Relaxed structures: Pm-3m LaAlO3(110) on Pnma GdScO3(100)

2 cells of LaAlO3(110) on 1 of GdScO3(100), with [1-10] along [001]; the film is strained by +4.8% and +2.1% in the plane and −1.6% along its normal. The learned potential PET-MAD placed the film on the substrate, for up to three pairs of terminations. DFT then relaxed up to 6 Å on each side of the interface, with the rest of the substrate held and the rest of the film rigid, and the same atoms of each slab alone.

The interface (14 Al, 14 Gd, 14 La, 84 O and 14 Sc atoms), relaxed in r2SCAN+rVV10:
140
Lattice="5.4513 0 0 0 7.9097 0 0 0 50.4" pbc="T T F"
O 3.458 0.139 6.529
O 3.458 3.818 6.528
O 0.577 1.98 6.974
Gd 2.818 5.934 7.208
Sc 5.276 0.117 7.381
Sc 5.275 3.841 7.38
Gd 2.663 1.981 7.522
O 4.933 5.934 7.546
O 1.576 4.501 8.471
O 1.577 7.364 8.471
O 4.427 0.512 9.124
O 4.426 3.441 9.123
O 2.001 1.978 9.797
Gd 0.15 5.933 9.798
Sc 2.69 0.018 10.149
Sc 2.69 3.937 10.15
O 3.405 5.933 10.391
Gd 5.339 1.978 10.54
O 1.065 4.496 11.302
O 1.067 7.369 11.303
O 3.767 0.512 11.893
O 3.767 3.443 11.893
Gd 2.626 5.932 12.649
O 0.68 1.977 12.707
Sc 0 0 13.007
Sc 0 3.955 13.007
O 4.771 5.932 13.306
Gd 2.825 1.977 13.365
O 1.685 4.467 14.12
O 1.685 7.398 14.12
O 4.41 0.512 14.764
O 4.41 3.443 14.764
Gd 0.1 5.932 15.519
O 2.046 1.977 15.578
Sc 2.726 0 15.877
Sc 2.726 3.955 15.877
Gd 5.352 1.977 16.235
O 3.406 5.932 16.177
O 1.041 4.467 16.991
O 1.041 7.398 16.991
O 3.767 0.512 17.634
O 3.767 3.443 17.634
O 0.68 1.977 18.448
Gd 2.626 5.932 18.389
Sc 0 0 18.747
Sc 0 3.955 18.747
O 4.771 5.932 19.047
Gd 2.825 1.977 19.105
O 1.685 4.467 19.861
O 1.685 7.398 19.861
O 4.413 0.511 20.483
O 4.413 3.444 20.482
O 2.053 1.978 21.329
Gd 0.114 5.933 21.26
Sc 2.741 3.965 21.607
Sc 2.742 7.899 21.607
Gd 5.337 1.978 21.959
O 3.421 5.932 21.962
O 1.088 4.477 22.734
O 1.088 7.388 22.735
O 3.814 0.547 23.282
O 3.814 3.409 23.282
Gd 2.64 5.933 24.218
O 0.622 1.978 24.285
Sc 5.441 3.982 24.414
Sc 5.441 7.884 24.415
O 4.839 5.933 24.693
Gd 2.828 1.978 24.793
O 1.667 4.309 25.643
O 1.667 7.558 25.643
O 4.212 0.39 26.018
O 4.212 3.567 26.018
La 0.069 5.934 27.133
O 2.417 1.979 27.169
Al 2.789 4.012 27.162
Al 2.788 7.856 27.162
La 0.011 1.979 27.32
O 3.092 5.934 27.287
O 1.306 4.142 28.377
O 1.306 7.726 28.376
O 4.029 0.176 28.592
O 4.03 3.783 28.591
O 0.21 1.98 29.823
La 2.775 1.981 29.833
Al 0.026 3.985 29.812
La 2.765 5.935 29.801
O 5.324 5.935 29.822
Al 0.026 7.885 29.812
O 1.449 4.029 31.067
O 1.449 7.841 31.067
O 4.184 0.068 31.174
O 4.183 3.893 31.174
Al 2.767 0.004 32.438
La 0.041 1.981 32.438
O 2.767 1.981 32.438
Al 2.767 3.959 32.438
La 0.041 5.936 32.438
O 2.767 5.936 32.438
O 1.404 0.004 33.751
O 4.129 0.004 33.751
O 1.404 3.959 33.751
O 4.129 3.959 33.751
Al 0.041 0.004 35.065
O 0.041 1.981 35.065
La 2.767 1.981 35.065
Al 0.041 3.959 35.065
O 0.041 5.936 35.065
La 2.767 5.936 35.065
O 1.404 0.004 36.379
O 4.129 0.004 36.379
O 1.404 3.959 36.379
O 4.129 3.959 36.379
Al 2.767 0.004 37.692
La 0.041 1.981 37.692
O 2.767 1.981 37.692
Al 2.767 3.959 37.692
La 0.041 5.936 37.692
O 2.767 5.936 37.692
O 4.262 0.002 38.884
O 4.262 3.956 38.884
O 1.507 0.003 39.116
O 1.507 3.957 39.116
Al 0.036 0.003 40.332
O 0.073 1.98 40.336
La 2.721 1.985 40.301
Al 0.036 3.958 40.332
O 0.073 5.935 40.336
La 2.721 5.94 40.301
O 3.962 0 41.382
O 3.962 3.955 41.382
O 1.245 0.001 41.898
O 1.245 3.956 41.898
Al 2.884 0.006 42.822
Al 2.884 3.961 42.822
O 2.723 1.978 42.869
O 2.723 5.932 42.869
La 5.294 1.987 43.013
La 5.294 5.942 43.013
O 4.336 0.003 43.932
O 4.336 3.958 43.932

The strained slab of Pm-3m LaAlO3(110) alone (14 Al, 14 La and 42 O atoms), relaxed in r2SCAN+rVV10:
70
Lattice="5.4513 0 0 0 7.9097 0 0 0 32" pbc="T T F"
O 4.349 3.959 7.139
O 4.349 7.908 7.139
La 5.329 1.978 8.034
La 5.334 5.933 8.039
O 2.713 1.979 8.174
Al 2.896 3.958 8.234
O 2.697 5.934 8.171
Al 2.895 7.908 8.234
O 1.245 0.007 9.155
O 1.245 3.951 9.155
O 3.955 3.963 9.68
O 3.955 7.906 9.68
Al 0.038 0.002 10.728
O 0.066 1.979 10.712
Al 0.038 3.956 10.728
O 0.079 5.934 10.713
La 2.732 1.978 10.758
La 2.733 5.933 10.762
O 1.513 0.005 11.94
O 1.513 3.954 11.94
O 4.265 3.959 12.173
O 4.265 7.908 12.173
Al 2.769 0.002 13.373
La 0.043 1.979 13.373
O 2.769 1.979 13.373
Al 2.769 3.956 13.373
La 0.043 5.934 13.373
O 2.769 5.934 13.373
O 1.406 0.002 14.687
O 4.132 0.002 14.687
O 1.406 3.956 14.687
O 4.132 3.956 14.687
Al 0.043 0.002 16.001
O 0.043 1.979 16.001
La 2.769 1.979 16.001
Al 0.043 3.956 16.001
O 0.043 5.934 16.001
La 2.769 5.934 16.001
O 1.406 0.002 17.314
O 4.132 0.002 17.314
O 1.406 3.956 17.314
O 4.132 3.956 17.314
Al 2.769 0.002 18.628
La 0.043 1.979 18.628
O 2.769 1.979 18.628
Al 2.769 3.956 18.628
La 0.043 5.934 18.628
O 2.769 5.934 18.628
O 4.264 3.954 19.82
O 4.264 7.909 19.82
O 1.509 0 20.052
O 1.509 3.955 20.052
La 2.724 1.982 21.237
La 2.724 5.937 21.237
Al 0.038 0.001 21.267
O 0.076 1.978 21.272
Al 0.038 3.955 21.267
O 0.076 5.932 21.272
O 3.964 3.952 22.317
O 3.964 7.907 22.317
O 1.248 3.954 22.834
O 1.248 7.909 22.834
Al 2.886 0.003 23.758
O 2.725 1.975 23.805
Al 2.886 3.958 23.758
O 2.725 5.93 23.805
La 5.297 1.984 23.949
La 5.297 5.939 23.949
O 4.338 0.001 24.868
O 4.338 3.955 24.868
